Relaxed structures: amorphous Si26Se62Te12

A learned potential made each cell by melting and quenching, and DFT then relaxed it at 0 K.

A cell of the glass, with its volume free (62 Se, 26 Si and 12 Te atoms), relaxed in r2SCAN+rVV10:
100
Lattice="14.7129 0 0 0 14.7129 0 0 0 14.7129" pbc="T T T"
Si 9.637 14.024 0.02
Te 1.467 0.226 0.221
Si 6.256 0.289 0.258
Se 12.78 2.604 0.302
Si 11.128 10.832 0.328
Te 13.627 4.989 0.411
Se 4.7 11.496 0.443
Se 7.539 13.11 0.364
Se 9.059 9.897 0.635
Se 1.299 9.703 1.326
Se 3.072 6.381 1.405
Se 13.956 14.259 1.397
Se 10.516 0.042 2.014
Se 4.898 0.959 1.976
Si 9.654 6.529 2.045
Si 3.032 11.065 1.985
Si 13.879 1.697 2.124
Se 12.24 11.29 2.253
Se 1.29 2.336 2.467
Si 2.496 8.255 2.638
Se 11.62 7.42 2.682
Se 9.192 4.38 2.805
Se 7.828 7.597 2.936
Se 2.011 12.731 3.192
Si 10.762 12.789 3.168
Se 4.246 9.602 3.25
Te 0.934 4.934 3.444
Te 12.642 4.668 3.535
Se 8.749 11.853 3.663
Se 5.322 4.965 3.752
Si 7.542 5.536 3.904
Si 5.62 0.201 4.009
Se 12.696 2.097 4.03
Se 5.674 12.638 4.16
Se 7.541 1.326 4.471
Se 1.632 7.401 4.528
Si 3.554 13.116 4.841
Te 10.521 8.701 5.011
Se 3.82 0.63 5.348
Se 11.506 13.319 5.257
Te 13.296 8.742 5.474
Se 1.045 3.725 5.757
Si 9.538 12.24 5.78
Si 5.536 5.702 5.94
Se 7.783 5.377 6.17
Se 4.839 7.875 6.205
Te 7.159 9.197 6.378
Se 2.717 11.842 6.509
Si 7.985 0.734 6.626
Se 9.979 1.774 6.994
Se 9.847 10.368 7.041
Se 7.998 13.235 7.141
Si 2.32 4.757 7.341
Se 4.527 4.236 7.376
Te 13.556 10.146 7.687
Se 1.714 6.867 7.986
Se 4.541 12.022 8.029
Se 6.524 1.604 8.144
Se 14.21 14.646 8.144
Se 13.012 5.302 8.198
Se 10.005 7.347 8.586
Se 7.094 9.535 8.94
Se 1.411 3.493 9.052
Si 9.971 1.052 9.153
Si 0.333 5.507 9.206
Te 4.921 8.23 9.389
Si 12.036 6.9 9.482
Se 10.827 13.656 9.452
Si 12.67 0.233 9.827
Se 13.496 8.624 9.869
Se 1.258 11.689 9.883
Si 3.359 12.595 9.89
Si 0.706 13.913 9.938
Se 2.797 0.103 10.09
Se 7.865 1.126 10.082
Se 11.659 2.266 10.124
Se 7.771 5.362 10.761
Si 9.413 6.964 10.768
Se 4.085 5.216 10.879
Se 0.27 6.263 11.389
Se 11.401 6.094 11.542
Se 4.717 11.722 11.505
Se 13.966 14.452 11.626
Si 5.929 6.182 11.856
Se 5.489 8.399 11.899
Se 9.007 8.919 11.86
Te 0.093 3.997 12.665
Si 3.56 5.198 13.091
Te 9.443 1.299 13.204
Se 4.675 0.193 13.285
Se 2.425 3.219 13.425
Si 3.875 12.721 13.404
Te 1.392 12.56 13.47
Se 10.965 12.585 13.565
Se 2.306 6.96 13.941
Si 10.005 8.443 13.855
Se 12.2 9.159 13.923
Se 5.655 5.304 13.99
Se 9.555 6.285 14.476
Se 7.546 2.145 14.696

A cell of the glass, with its volume free (62 Se, 26 Si and 12 Te atoms), relaxed in r2SCAN+rVV10:
100
Lattice="14.8141 0 0 0 14.8141 0 0 0 14.8141" pbc="T T T"
Si 1.026 4.269 0.125
Se 1.06 8.252 0.17
Si 2.781 9.788 0.228
Se 4.956 12.941 0.236
Se 10.612 1.987 0.392
Se 7.54 10.076 0.568
Se 8.63 13.58 0.586
Si 5.532 8.99 0.682
Se 13.758 3.644 0.763
Se 8.098 4.27 0.812
Te 12.159 13.487 0.778
Si 6.912 12.18 1.171
Se 5.957 6.919 1.528
Te 14.553 14.611 1.606
Se 2.353 5.187 1.768
Se 3.987 9.841 2.153
Se 3.819 13.765 2.152
Se 10.148 7.865 2.283
Se 13.905 7.064 2.608
Se 6.812 1.289 3
Se 11.203 4.424 3.119
Se 11.738 10.952 3.29
Si 0.93 5.963 3.377
Si 5.631 14.191 3.45
Se 6.936 12.306 3.456
Se 9.641 9.637 3.765
Si 10.135 6.281 3.927
Si 12.901 5.643 4.087
Te 10.563 0.107 4.23
Se 2.597 7.229 4.315
Se 4.263 3.653 4.405
Se 8.081 5.811 4.727
Te 7.179 8.222 4.663
Se 12.506 1.648 4.919
Si 5.677 1.903 4.887
Se 14.737 4.53 4.875
Se 14.041 12.892 4.924
Si 12 11.913 5.297
Se 4.754 14.683 5.475
Se 11.646 6.827 5.594
Si 13.906 0.134 5.898
Se 1.247 0.89 5.887
Te 4.583 10.5 6.195
Se 10.409 13.303 6.18
Si 4.954 4.233 6.492
Se 1.992 7.383 6.627
Se 6.731 2.765 6.703
Se 12.177 10.143 6.747
Te 8.446 9.564 6.878
Se 2.336 9.776 7.012
Te 10.863 3.869 7.091
Se 5.63 6.324 7.167
Se 3.192 4.014 7.944
Te 14.327 8.042 7.937
Si 1.066 14.801 8.003
Se 13.603 14.799 8.161
Se 2.092 12.766 8.321
Te 10.188 1.571 8.409
Te 6.134 9.825 8.383
Si 11.591 10.735 8.888
Se 9.908 5.314 9.02
Si 4.686 5.364 9.028
Se 9.515 11.34 9.11
Se 5.591 14.269 9.228
Se 0.749 6.585 9.535
Se 2.135 1.123 9.648
Te 14.158 4.374 9.594
Si 3.371 14.017 9.744
Se 12.23 8.629 9.888
Se 13.094 12.018 10.084
Se 11.847 2.21 10.237
Se 6.164 4.077 10.204
Se 4.09 6.855 10.642
Si 10.746 4.15 10.823
Si 13.499 10.089 11.178
Se 1.033 3.709 11.386
Se 0.913 9.669 11.39
Si 5.773 13.833 11.47
Si 5.61 5.585 11.806
Se 3.588 13.267 11.886
Se 8.948 3.424 12.045
Se 12.307 5.249 12.108
Se 7.222 12.172 12.105
Se 10.296 14.273 12.201
Se 6.681 0.742 12.673
Se 7.3 6.868 12.714
Se 13.512 1.081 12.808
Te 1.114 5.803 12.937
Si 8.233 13.935 13.162
Se 12.875 10.056 13.39
Se 4.389 9.179 13.531
Si 0.313 9.915 13.597
Se 4.901 4.5 13.674
Si 11.593 0.408 13.855
Si 9.769 3.858 14.109
Se 10.958 5.773 14.065
Se 1.941 2.216 14.411
Si 6.653 5.685 14.55
Se 1.5 11.623 14.573
Si 14.569 1.65 14.768

A cell of the glass, with its volume free (62 Se, 26 Si and 12 Te atoms), relaxed in r2SCAN+rVV10:
100
Lattice="14.5428 0 0 0 14.5428 0 0 0 14.5428" pbc="T T T"
Te 7.416 1.726 0.218
Se 2.338 10.446 0.167
Se 10.082 5.356 0.379
Se 9.237 8.955 0.373
Se 4.615 13.45 0.368
Se 2.144 6.474 0.511
Se 3.601 2.812 0.606
Si 13.082 3.452 0.554
Si 11.367 9.661 0.767
Se 6.066 10.038 0.786
Se 0.066 1.759 0.949
Se 6.989 4.102 1.246
Se 12.882 7.996 1.155
Te 11.155 0.036 1.252
Te 7.369 12.263 1.641
Si 11.448 6.374 1.914
Si 1.988 2.235 2.119
Si 5.049 3.44 2.216
Te 8.631 0.532 2.385
Se 12.924 4.679 2.476
Se 11.301 11.22 2.473
Si 2.696 6.931 2.652
Se 2.411 0.135 2.974
Se 6.666 6.605 3.038
Se 3.716 8.835 3.309
Te 8.964 11.081 3.513
Se 4.053 5.141 3.593
Se 10.356 7.368 3.661
Se 0.706 10.897 3.742
Se 1.899 3.769 3.779
Se 9.392 3.855 3.822
Se 0.811 6.914 3.908
Se 5.67 2.062 3.95
Te 12.879 14.104 3.966
Si 8.529 5.963 4.103
Si 1.693 8.965 4.406
Si 3.921 0.709 4.586
Se 12.543 1.925 4.824
Se 5.011 13.285 5.131
Si 0.093 11.506 5.883
Se 0.124 13.737 5.881
Si 9.839 4.22 6.033
Se 12.582 10.52 6.223
Se 2.657 1.186 6.417
Se 8.317 5.886 6.418
Se 12.005 4.908 6.452
Si 1.747 8.837 6.727
Si 11.673 1.536 6.943
Se 9.505 2.26 7.144
Se 3.744 7.747 7.07
Te 7.564 11.863 7.246
Se 5.028 4.344 7.346
Si 5.665 13.522 7.335
Se 1.541 4.556 7.473
Se 1.694 10.979 7.455
Si 3.215 2.996 7.639
Se 0.039 7.607 7.578
Se 11.445 13.916 7.649
Se 10.954 8.059 7.979
Si 12.957 9.184 8.039
Se 6.295 1.072 8.056
Si 3.364 5.746 8.14
Se 13.162 2.294 8.485
Si 11.538 5.904 8.516
Se 4.098 13.073 8.945
Se 0.495 13.736 9.113
Si 12.965 0.143 9.215
Se 5.709 8.451 9.4
Si 4.694 0.637 9.644
Se 9.609 5.258 9.604
Se 3.017 2.173 9.768
Te 10.623 11.235 9.833
Se 7.685 11.563 9.799
Se 13.339 5.677 9.916
Se 13.192 10.271 10.022
Se 3.386 5.727 10.43
Se 2.135 9.235 10.567
Te 9.726 0.161 10.731
Si 3.981 7.889 10.8
Te 7.824 8.894 10.793
Se 10.463 3.857 11.308
Se 12.23 0.008 11.367
Te 0.745 12.663 11.4
Se 5.682 0.657 11.717
Si 12.087 5.374 11.823
Se 4.711 11.533 12.005
Se 11.434 7.531 12.195
Se 0.939 8.021 12.202
Se 7.748 6.631 12.46
Te 9.788 11.025 12.457
Se 2.109 14.478 12.549
Si 4.26 13.663 12.657
Se 9.01 13.693 12.847
Se 4.664 8.027 12.976
Se 13.773 4.543 13.177
Si 9.629 7.122 13.536
Se 12.172 10.871 13.503
Si 2.55 8.369 13.791
Si 4.492 11.233 14.271
Se 11.325 2.158 14.377

A cell of the glass, with its volume free (62 Se, 26 Si and 12 Te atoms), relaxed in r2SCAN+rVV10:
100
Lattice="14.8044 0 0 0 14.8044 0 0 0 14.8044" pbc="T T T"
Se 6.445 0.162 0.17
Se 3.291 4.39 0.203
Se 8.34 7.667 0.176
Si 0.27 8.605 0.297
Si 9.159 9.789 0.45
Te 12.463 3.926 0.712
Te 8.443 13.524 0.655
Se 11.958 7.054 0.779
Se 0.913 0.881 0.946
Te 12.444 1.19 1.116
Si 1.248 4.911 1.103
Te 9.76 1.837 1.288
Si 14.544 11.789 1.331
Se 0.991 7.055 1.845
Se 13.819 9.737 1.843
Se 6.622 4.328 1.879
Si 4.402 3.967 2.155
Se 1.808 12.303 2.176
Se 13.256 13.176 2.602
Si 0.539 14.141 2.618
Si 10.831 7.668 2.697
Se 9.835 9.728 2.664
Si 1.784 1.909 2.811
Se 4.061 1.817 2.857
Se 9.466 5.85 3.023
Te 5.383 11.583 3.144
Se 0.824 3.943 3.152
Se 6.736 7.908 3.321
Si 6.178 5.738 3.664
Se 9.643 2.16 3.82
Te 4.45 9.107 3.807
Se 3.927 5.412 3.857
Se 12.561 7.608 4.199
Te 9.392 12.972 4.291
Se 8.202 0.445 4.516
Se 1.042 0.524 4.475
Si 9.084 5.99 5.3
Te 1.002 9.327 5.254
Te 6.243 12.719 5.471
Se 7.102 4.959 5.641
Se 12.176 0.17 5.72
Se 11.972 10.98 5.791
Se 9.31 8.176 5.987
Si 11.403 7.271 6.15
Se 2.44 7.425 6.146
Si 11.021 13.04 6.226
Se 3.81 13.394 6.297
Se 10.828 5.065 6.465
Se 1.076 5.622 6.759
Te 0.647 10.781 7.534
Se 14.461 2.343 7.698
Si 13.002 10.164 7.693
Si 12.847 0.74 7.824
Se 12.812 7.863 7.821
Se 4.593 1.832 7.916
Se 4.367 10.468 7.87
Se 9.958 13.09 8.22
Si 4.464 14.353 8.243
Se 6.55 13.576 8.737
Se 13.739 13.644 8.751
Se 11.088 1.565 9.002
Te 4.544 8.121 8.968
Se 7.928 10.198 8.976
Se 0.787 6.052 9.072
Se 8.259 6.491 9.201
Si 5.974 11.383 9.206
Si 11.8 12.801 9.566
Se 2.735 14.027 9.717
Se 7.796 2.816 9.76
Si 6.93 8.29 9.772
Se 12.166 10.574 9.8
Si 5.509 2.564 9.888
Si 14.221 3.136 9.883
Se 12.532 4.692 10.095
Se 1.472 4.134 10.237
Se 4.989 4.772 10.37
Si 7.283 4.909 10.564
Si 11.831 1.002 11.09
Se 1.508 10.921 11.099
Si 3.273 12.388 11.235
Se 14.069 1.404 11.388
Se 5.348 11.485 11.4
Se 4.968 1.071 11.525
Se 11.296 13.643 11.634
Se 10.672 7.6 11.885
Se 6.768 8.416 12.036
Se 10.507 2.304 12.408
Se 11.987 4.169 12.357
Se 8.064 5.008 12.714
Te 7.189 1.387 12.824
Si 8.575 7.245 12.758
Se 13.99 8.279 13.081
Si 1.491 11.44 13.316
Se 3.063 13.091 13.41
Si 11.779 8.407 13.733
Se 14.258 12.271 13.921
Se 10.974 10.511 14.048
Se 14.659 4.288 14.236
Se 2.226 9.662 14.585
Se 7.431 11.152 14.802

A cell of the glass, with its volume free (62 Se, 26 Si and 12 Te atoms), relaxed in r2SCAN+rVV10:
100
Lattice="14.801 0 0 0 14.801 0 0 0 14.801" pbc="T T T"
Si 4.495 11.073 0.067
Si 3.89 13.958 0.319
Se 2.083 0.583 0.445
Se 11.165 5.008 0.667
Si 13.441 5.178 0.726
Se 5.543 0.657 0.785
Si 3.779 2.09 0.858
Se 6.367 10.084 0.932
Se 8.147 13.483 0.996
Se 7.1 4.228 1.098
Si 10.045 12.226 1.134
Se 3.981 6.6 1.368
Se 3.356 12.205 1.695
Si 11.17 0.735 1.888
Si 14.456 7.628 1.935
Se 11.889 13.36 1.877
Si 5.211 4.84 2.186
Se 1.517 8.896 2.246
Si 7.413 11.659 2.221
Se 9.415 10.669 2.71
Se 12.905 1.896 2.817
Se 14.384 5.484 2.788
Se 3.773 3.14 2.873
Se 12.941 8.971 3.022
Se 9.491 1.255 3.355
Si 4.263 7.14 3.573
Si 0.099 9.896 3.733
Se 0.134 12.167 3.751
Se 6.168 5.88 3.965
Se 6.108 12.336 3.995
Si 11.274 2.265 4.377
Se 4.414 9.073 4.61
Se 10.942 4.498 4.671
Se 2.519 6.002 4.733
Se 8.184 9.525 5.784
Si 7.407 11.691 5.771
Se 0.683 9.453 5.9
Si 0.851 11.721 5.884
Te 9.17 13.442 5.954
Te 11.929 10.69 6.15
Se 11.813 1.213 6.331
Se 2.957 12.488 6.329
Se 1.84 1.091 6.525
Si 9.781 4.269 6.628
Te 3.956 6.81 6.64
Se 8.197 2.605 6.737
Te 11.434 8.078 6.704
Se 14.568 4.047 6.836
Se 8.429 6.092 6.914
Se 4.803 4.216 7.005
Si 6.992 4.406 7.482
Se 14.471 12.828 7.495
Si 12.762 2.86 7.626
Si 1.686 13.893 7.606
Se 6.141 11.56 7.693
Se 10.491 12.132 7.686
Si 7.418 9.686 7.921
Si 0.811 2.431 8.073
Se 5.308 0.93 8.27
Se 1.917 6.854 8.27
Se 11.194 4.314 8.427
Se 6.097 7.967 8.709
Te 13.241 7.961 8.791
Se 13.811 1.605 9.228
Se 2.356 3.118 9.626
Se 9.016 9.605 9.575
Si 3.517 1.144 9.72
Se 2.195 14.085 9.818
Te 6.632 4.51 10.033
Se 11.178 14.676 10.191
Si 6.42 0.731 10.266
Si 2.432 7.749 10.319
Se 3.377 9.851 10.34
Se 7.4 13.472 10.357
Si 7.537 8.086 10.472
Se 8.146 2.163 10.839
Se 11.807 7.387 10.839
Se 8.544 6.037 10.856
Te 12.552 12.599 11.043
Se 0.438 7.671 11.232
Te 13.154 5.302 11.477
Se 3.994 6.622 11.586
Se 4.668 1.168 11.69
Te 9.248 14.535 11.795
Se 11.275 3.506 11.888
Si 4.44 8.8 12.083
Se 6.681 9.122 12.354
Se 13.571 14.295 12.681
Te 14.006 10.413 12.896
Se 4.69 12.761 13.327
Te 6.201 3.687 13.537
Se 10.169 11.34 13.836
Se 3.301 9.323 14.019
Te 0.248 12.637 14.003
Si 11.742 3.287 14.089
Se 3.729 3.742 14.052
Se 11.816 9.708 14.185
Se 14.023 3.246 14.447
Se 14.125 7.131 14.54
Se 10.552 1.378 14.564

A cell of the glass, with its volume free (62 Se, 26 Si and 12 Te atoms), relaxed in r2SCAN+rVV10:
100
Lattice="14.7998 0 0 0 14.7998 0 0 0 14.7998" pbc="T T T"
Si 7.262 9.27 0.246
Se 12.366 3.775 0.253
Se 5.934 7.42 0.346
Si 10.193 7.257 0.377
Se 5.695 3.832 0.935
Se 9.005 5.352 0.862
Si 13.46 5.668 0.877
Se 2.729 1.36 1.327
Se 1.855 3.551 1.324
Se 12.275 7.58 1.274
Se 6.072 10.911 1.321
Se 9.216 9.046 1.431
Si 12.993 12.174 1.472
Se 9.613 1.906 1.745
Si 10.608 3.975 1.706
Se 0.434 12.59 1.714
Se 11.628 13.977 1.658
Se 6.022 0.086 1.808
Si 4.811 2.034 2.009
Se 3.46 6.308 2.635
Si 5.376 7.588 2.554
Se 1.213 8.925 2.656
Se 14.066 1.474 3.027
Si 5.169 4.794 2.972
Si 0.427 3.448 3.111
Se 14.189 5.466 3.055
Se 12.673 10.719 3.189
Si 0.161 10.892 3.201
Se 5.62 9.733 3.334
Se 11.259 4.497 3.868
Se 6.683 6.251 3.869
Si 9.391 1.785 4.031
Se 4.792 2.875 4.146
Se 7.631 0.48 4.587
Se 9.049 3.956 4.629
Se 2.426 14.651 4.675
Si 0.575 1.217 4.871
Si 1.565 9.013 4.92
Se 1.206 3.392 5.238
Se 11.012 0.772 5.326
Se 1.022 11.215 5.268
Se 3.592 8.547 5.858
Te 11.141 7.554 6.003
Si 9.166 14.419 6.039
Se 0.252 7.568 6.108
Se 9.466 12.154 6.062
Se 14.446 0.272 6.726
Si 1.889 14.624 6.889
Se 5.818 11.753 7.044
Si 2.146 7.58 7.381
Se 12.113 5.739 7.506
Si 7.898 12.425 7.717
Se 13.083 10.798 7.821
Se 9.92 8.68 7.93
Se 3.074 1.483 7.976
Te 6.612 3.335 7.962
Te 9.144 4.519 7.952
Se 2.972 5.552 8.031
Se 8.117 14.682 8.052
Se 2.381 12.842 8.203
Se 5.647 8.316 8.729
Si 11.956 9.097 8.896
Si 5.972 10.572 8.997
Se 1.764 8.959 9.144
Se 13.116 7.119 9.205
Si 3.301 14.55 9.422
Se 11.934 1.569 9.479
Se 0.391 2.883 9.553
Se 8.079 11.189 9.64
Si 12.507 11.842 9.768
Se 10.741 13.293 9.798
Si 3.861 8.845 10.076
Se 5.472 14.357 10.079
Te 1.687 4.951 10.206
Se 12.978 3.495 10.311
Te 5.684 4.383 10.289
Se 4.413 10.989 10.625
Te 9.634 4.864 10.698
Se 14.093 13.203 10.677
Si 12.252 14.59 10.897
Se 11.827 10.023 10.987
Se 2.269 0.005 11.453
Te 7.705 3.24 11.779
Te 8.261 7.495 11.898
Te 3.905 7.256 12.028
Si 4.423 14.609 12.081
Te 14.185 7.922 12.493
Se 7.491 9.846 12.893
Se 10.601 7.542 12.96
Se 11.958 0.479 13.067
Te 1.05 10.123 13.055
Se 5.132 1.688 13.192
Se 8.142 0.046 13.284
Se 4.852 12.988 13.629
Se 9.158 12.743 13.745
Se 3.111 8.937 13.841
Te 0.528 5.954 13.972
Se 12.442 11.469 14.153
Si 11.266 13.432 14.26
Si 6.112 14.76 14.337
